Relaxed structures: F-43m BP(110) on Fd-3m Si(100)

6 cells of BP(110) on 6 of Si(100), with [1-1-1] along [011]; the film is strained by +3.9% and −2.0% in the plane and −0.3% along its normal. The learned potential PET-MAD placed the film on the substrate, for up to three pairs of terminations. DFT then relaxed up to 6 Å on each side of the interface, with the rest of the substrate held and the rest of the film rigid, and the same atoms of each slab alone.

The interface (84 B, 12 H, 84 P and 102 Si atoms), relaxed in r2SCAN+rVV10:
282
Lattice="7.6806 0 0 0 11.5209 0 0 0 60.48" pbc="T T F"
H 1.923 1.66 7.393
H 5.763 1.66 7.393
H 1.923 5.5 7.393
H 5.763 5.5 7.393
H 1.923 9.34 7.393
H 5.763 9.34 7.393
H 1.915 3.691 8.543
H 5.755 3.691 8.543
H 1.915 7.531 8.543
H 5.755 7.531 8.543
H 1.915 11.371 8.543
H 5.755 11.371 8.543
Si 1.92 2.223 8.767
Si 5.76 2.223 8.767
Si 1.92 6.063 8.767
Si 5.76 6.063 8.767
Si 1.92 9.904 8.767
Si 5.76 9.904 8.767
Si 3.839 1.896 10.058
Si 7.679 1.896 10.058
Si 3.839 5.736 10.058
Si 7.679 5.736 10.058
Si 3.839 9.576 10.058
Si 7.679 9.576 10.058
Si 0 3.818 11.414
Si 3.841 3.818 11.414
Si 0 7.658 11.414
Si 3.841 7.658 11.414
Si 0 11.498 11.414
Si 3.841 11.498 11.414
Si 1.92 0.002 12.77
Si 5.76 0.002 12.77
Si 1.92 3.842 12.77
Si 5.76 3.842 12.77
Si 1.92 7.683 12.77
Si 5.76 7.683 12.77
Si 1.92 1.92 14.125
Si 5.76 1.92 14.125
Si 1.92 5.76 14.125
Si 5.76 5.76 14.125
Si 1.92 9.601 14.125
Si 5.76 9.601 14.125
Si 0 1.92 15.483
Si 3.84 1.92 15.483
Si 0 5.76 15.483
Si 3.84 5.76 15.483
Si 0 9.601 15.483
Si 3.84 9.601 15.483
Si 0 0 16.841
Si 3.84 0 16.841
Si 0 3.84 16.841
Si 3.84 3.84 16.841
Si 0 7.681 16.841
Si 3.84 7.681 16.841
Si 1.92 0 18.198
Si 5.76 0 18.198
Si 1.92 3.84 18.198
Si 5.76 3.84 18.198
Si 1.92 7.681 18.198
Si 5.76 7.681 18.198
Si 1.92 1.92 19.556
Si 5.76 1.92 19.556
Si 1.92 5.76 19.556
Si 5.76 5.76 19.556
Si 1.92 9.601 19.556
Si 5.76 9.601 19.556
Si 0 1.92 20.914
Si 3.84 1.92 20.914
Si 0 5.76 20.914
Si 3.84 5.76 20.914
Si 0 9.601 20.914
Si 3.84 9.601 20.914
Si 0 0 22.271
Si 3.84 0 22.271
Si 0 3.84 22.271
Si 3.84 3.84 22.271
Si 0 7.681 22.271
Si 3.84 7.681 22.271
Si 1.92 0 23.629
Si 5.76 0 23.629
Si 1.92 3.84 23.629
Si 5.76 3.84 23.629
Si 1.92 7.681 23.629
Si 5.76 7.681 23.629
Si 1.92 1.92 24.987
Si 5.76 1.92 24.987
Si 1.92 5.76 24.987
Si 5.76 5.76 24.987
Si 1.92 9.601 24.987
Si 5.76 9.601 24.987
Si 7.65 1.889 26.336
Si 3.867 1.996 26.319
Si 3.857 5.776 26.318
Si 3.835 9.541 26.349
Si 7.656 5.76 26.412
Si 0.007 9.627 26.36
Si 3.773 0.028 27.541
Si 7.614 3.752 27.732
Si 3.983 3.918 27.715
Si 7.579 0.017 27.757
Si 3.916 7.606 27.769
Si 0.008 7.744 27.755
Si 1.974 3.758 28.863
Si 1.903 0.117 28.967
Si 5.564 11.471 29.02
Si 1.961 7.623 29.108
Si 5.824 7.664 29.211
Si 5.805 3.835 29.333
Si 2.575 9.696 30.035
Si 1.492 5.572 30.211
Si 4.82 1.821 30.266
Si 2.449 1.99 30.327
Si 6.808 5.78 30.406
Si 4.964 9.608 30.367
B 1.792 2.648 32.184
P 7.528 2.655 32.159
P 2.332 4.583 32.194
P 7.484 8.384 32.164
P 5.021 0.724 32.294
B 6.772 6.513 32.303
P 4.84 6.591 32.259
P 2.5 10.175 32.288
B 4.463 10.31 32.278
B 6.865 0.945 32.618
B 4.179 4.841 32.556
B 1.622 8.498 32.643
P 2.416 1.71 33.781
P 4.973 3.611 33.816
B 6.905 3.626 33.819
P 7.484 5.527 33.81
P 7.588 11.231 33.842
B 1.816 11.327 33.798
B 4.34 1.728 33.855
B 1.746 5.521 33.861
P 2.414 7.377 33.911
B 4.318 7.496 33.914
B 6.946 9.347 33.854
P 5.018 9.372 33.866
P 4.979 0.736 35.438
B 6.918 0.751 35.441
B 1.788 2.647 35.416
P 7.53 2.657 35.423
P 2.401 4.55 35.435
B 4.339 4.596 35.447
B 6.91 6.487 35.444
P 2.438 10.332 35.416
B 4.372 10.346 35.446
P 4.976 6.499 35.459
B 1.78 8.426 35.473
P 7.537 8.399 35.455
P 2.415 1.688 37.025
B 4.354 1.7 37.038
P 4.979 3.608 37.034
B 6.916 3.616 37.037
B 1.79 5.533 37.037
P 7.535 5.526 37.038
P 4.979 9.374 37.046
B 6.913 9.376 37.044
B 1.799 11.3 37.026
P 7.543 11.286 37.034
P 2.425 7.446 37.05
B 4.358 7.462 37.055
P 4.978 0.728 38.637
B 6.916 0.739 38.637
P 7.539 2.648 38.637
B 1.796 2.659 38.637
P 2.418 4.568 38.637
B 4.356 4.58 38.637
P 4.978 6.488 38.637
B 6.916 6.5 38.637
B 1.796 8.42 38.637
P 7.539 8.408 38.637
P 2.418 10.328 38.637
B 4.356 10.34 38.637
P 2.418 1.688 40.233
B 4.356 1.699 40.233
P 4.978 3.608 40.233
B 6.916 3.619 40.233
B 1.796 5.54 40.233
P 7.539 5.528 40.233
P 2.418 7.448 40.233
B 4.356 7.46 40.233
P 4.978 9.368 40.233
B 6.916 9.38 40.233
B 1.796 11.3 40.233
P 7.539 11.288 40.233
P 4.978 0.728 41.829
B 6.916 0.739 41.83
P 7.539 2.648 41.829
B 1.796 2.659 41.83
P 2.418 4.568 41.829
B 4.356 4.58 41.83
P 4.978 6.488 41.829
B 6.916 6.5 41.83
B 1.796 8.42 41.83
P 7.539 8.408 41.829
P 2.418 10.328 41.829
B 4.356 10.34 41.83
P 2.418 1.688 43.426
B 4.356 1.699 43.426
P 4.978 3.608 43.426
B 6.916 3.619 43.426
B 1.796 5.54 43.426
P 7.539 5.528 43.426
P 2.418 7.448 43.426
B 4.356 7.46 43.426
P 4.978 9.368 43.426
B 6.916 9.38 43.426
B 1.796 11.3 43.426
P 7.539 11.288 43.426
P 4.978 0.728 45.022
B 6.916 0.739 45.022
P 7.539 2.648 45.022
B 1.796 2.659 45.022
P 2.418 4.568 45.022
B 4.356 4.58 45.022
P 4.978 6.488 45.022
B 6.916 6.5 45.022
B 1.796 8.42 45.022
P 7.539 8.408 45.022
P 2.418 10.328 45.022
B 4.356 10.34 45.022
P 2.418 1.688 46.618
B 4.356 1.699 46.618
P 4.978 3.608 46.618
B 6.916 3.619 46.618
B 1.796 5.54 46.618
P 7.539 5.528 46.618
P 2.418 7.448 46.618
B 4.356 7.46 46.618
P 4.978 9.368 46.618
B 6.916 9.38 46.618
B 1.796 11.3 46.618
P 7.539 11.288 46.618
P 4.978 0.728 48.215
B 6.916 0.739 48.215
P 7.539 2.648 48.215
B 1.796 2.659 48.215
P 2.418 4.568 48.215
B 4.356 4.58 48.215
P 4.978 6.488 48.215
B 6.916 6.5 48.215
B 1.796 8.42 48.215
P 7.539 8.408 48.215
P 2.418 10.328 48.215
B 4.356 10.34 48.215
P 2.417 1.69 49.812
B 4.355 1.701 49.803
P 4.977 3.61 49.812
B 6.915 3.622 49.803
B 1.795 5.542 49.803
P 7.537 5.53 49.812
P 2.417 7.45 49.812
B 4.355 7.462 49.803
P 4.977 9.37 49.812
B 6.915 9.382 49.803
B 1.795 11.302 49.803
P 7.537 11.29 49.812
P 4.993 0.693 51.409
B 6.919 0.736 51.424
P 7.553 2.613 51.409
B 1.799 2.656 51.424
P 2.433 4.533 51.409
B 4.359 4.576 51.424
P 4.993 6.453 51.409
B 6.919 6.496 51.424
B 1.799 8.416 51.424
P 7.553 8.373 51.409
P 2.433 10.293 51.409
B 4.359 10.336 51.424
B 4.192 1.873 52.655
B 6.752 3.793 52.655
B 1.632 5.713 52.655
B 4.192 7.633 52.655
B 6.752 9.553 52.655
B 1.632 11.474 52.655
P 2.363 1.682 53.122
P 4.923 3.602 53.122
P 7.483 5.522 53.122
P 2.363 7.442 53.122
P 4.923 9.362 53.122
P 7.483 11.283 53.122

The strained slab of F-43m BP(110) alone (84 B and 84 P atoms), relaxed in r2SCAN+rVV10:
168
Lattice="7.6806 0 0 0 11.5209 0 0 0 34.56" pbc="T T F"
P 4.892 0.738 6.785
P 7.453 2.658 6.785
P 2.333 4.579 6.785
P 4.892 6.499 6.785
P 7.457 8.419 6.786
P 2.333 10.341 6.784
B 6.721 0.927 7.255
B 1.602 2.848 7.254
B 4.162 4.767 7.257
B 6.722 6.689 7.258
B 1.606 8.607 7.254
B 4.162 10.527 7.255
P 2.412 1.665 8.489
B 4.337 1.711 8.487
P 4.974 3.585 8.492
B 6.9 3.631 8.488
B 1.781 5.55 8.489
P 7.536 5.505 8.489
P 2.414 7.425 8.491
B 4.339 7.473 8.487
P 4.976 9.347 8.491
B 6.902 9.391 8.489
B 1.779 11.311 8.488
P 7.534 11.267 8.491
P 4.961 0.74 10.086
B 6.894 0.754 10.102
B 1.774 2.675 10.1
P 7.522 2.659 10.087
P 2.405 4.579 10.089
B 4.338 4.596 10.103
P 4.961 6.502 10.087
B 6.894 6.512 10.1
B 1.776 8.434 10.102
P 7.523 8.417 10.088
P 2.403 10.34 10.087
B 4.336 10.355 10.101
P 2.405 1.698 11.689
B 4.342 1.707 11.69
P 4.965 3.617 11.691
B 6.902 3.627 11.69
B 1.783 5.547 11.69
P 7.526 5.538 11.69
P 2.405 7.457 11.691
B 4.342 7.468 11.69
P 4.967 9.379 11.69
B 6.904 9.387 11.689
B 1.782 11.307 11.69
P 7.525 11.299 11.691
P 4.963 0.74 13.288
B 6.901 0.751 13.288
B 1.781 2.671 13.288
P 7.523 2.66 13.288
P 2.403 4.58 13.288
B 4.341 4.591 13.288
P 4.963 6.5 13.288
B 6.901 6.512 13.288
B 1.781 8.432 13.288
P 7.523 8.42 13.288
P 2.403 10.34 13.288
B 4.341 10.352 13.288
P 2.403 1.7 14.884
B 4.341 1.711 14.884
P 4.963 3.62 14.884
B 6.901 3.631 14.884
P 7.523 5.54 14.884
B 1.781 5.551 14.884
P 2.403 7.46 14.884
B 4.341 7.472 14.884
P 4.963 9.38 14.884
B 6.901 9.392 14.884
B 1.781 11.312 14.884
P 7.523 11.3 14.884
P 4.963 0.74 16.48
B 6.901 0.751 16.48
B 1.781 2.671 16.48
P 7.523 2.66 16.48
P 2.403 4.58 16.48
B 4.341 4.591 16.48
P 4.963 6.5 16.48
B 6.901 6.512 16.48
B 1.781 8.432 16.48
P 7.523 8.42 16.48
P 2.403 10.34 16.48
B 4.341 10.352 16.48
P 2.403 1.7 18.077
B 4.341 1.711 18.077
P 4.963 3.62 18.077
B 6.901 3.631 18.077
P 7.523 5.54 18.077
B 1.781 5.551 18.077
P 2.403 7.46 18.077
B 4.341 7.472 18.077
P 4.963 9.38 18.077
B 6.901 9.392 18.077
B 1.781 11.312 18.077
P 7.523 11.3 18.077
P 4.963 0.74 19.673
B 6.901 0.751 19.673
B 1.781 2.671 19.673
P 7.523 2.66 19.673
P 2.403 4.58 19.673
B 4.341 4.591 19.673
P 4.963 6.5 19.673
B 6.901 6.512 19.673
B 1.781 8.432 19.673
P 7.523 8.42 19.673
P 2.403 10.34 19.673
B 4.341 10.352 19.673
P 2.403 1.7 21.269
B 4.341 1.711 21.269
P 4.963 3.62 21.269
B 6.901 3.631 21.269
P 7.523 5.54 21.269
B 1.781 5.551 21.269
P 2.403 7.46 21.269
B 4.341 7.472 21.269
P 4.963 9.38 21.269
B 6.901 9.392 21.269
B 1.781 11.312 21.269
P 7.523 11.3 21.269
P 4.963 0.74 22.866
B 6.901 0.751 22.866
B 1.781 2.671 22.866
P 7.523 2.66 22.866
P 2.403 4.58 22.866
B 4.341 4.591 22.866
P 4.963 6.5 22.866
B 6.901 6.512 22.866
B 1.781 8.432 22.866
P 7.523 8.42 22.866
P 2.403 10.34 22.866
B 4.341 10.352 22.866
P 2.402 1.701 24.463
B 4.34 1.713 24.454
P 4.962 3.622 24.463
B 6.9 3.634 24.454
P 7.522 5.542 24.463
B 1.78 5.554 24.454
P 2.402 7.462 24.463
B 4.34 7.474 24.454
P 4.962 9.382 24.463
B 6.9 9.394 24.454
B 1.78 11.314 24.454
P 7.522 11.302 24.463
P 4.978 0.705 26.06
B 6.904 0.748 26.075
P 7.538 2.625 26.06
B 1.784 2.668 26.075
P 2.417 4.545 26.06
B 4.344 4.588 26.075
P 4.978 6.465 26.06
B 6.904 6.508 26.075
B 1.784 8.428 26.075
P 7.538 8.385 26.06
P 2.417 10.305 26.06
B 4.344 10.348 26.075
B 4.177 1.885 27.305
B 6.737 3.805 27.305
B 1.617 5.725 27.305
B 4.177 7.645 27.305
B 6.737 9.565 27.305
B 1.617 11.486 27.305
P 2.348 1.694 27.773
P 4.908 3.614 27.773
P 7.468 5.534 27.773
P 2.348 7.454 27.773
P 4.908 9.374 27.773
P 7.468 11.294 27.773
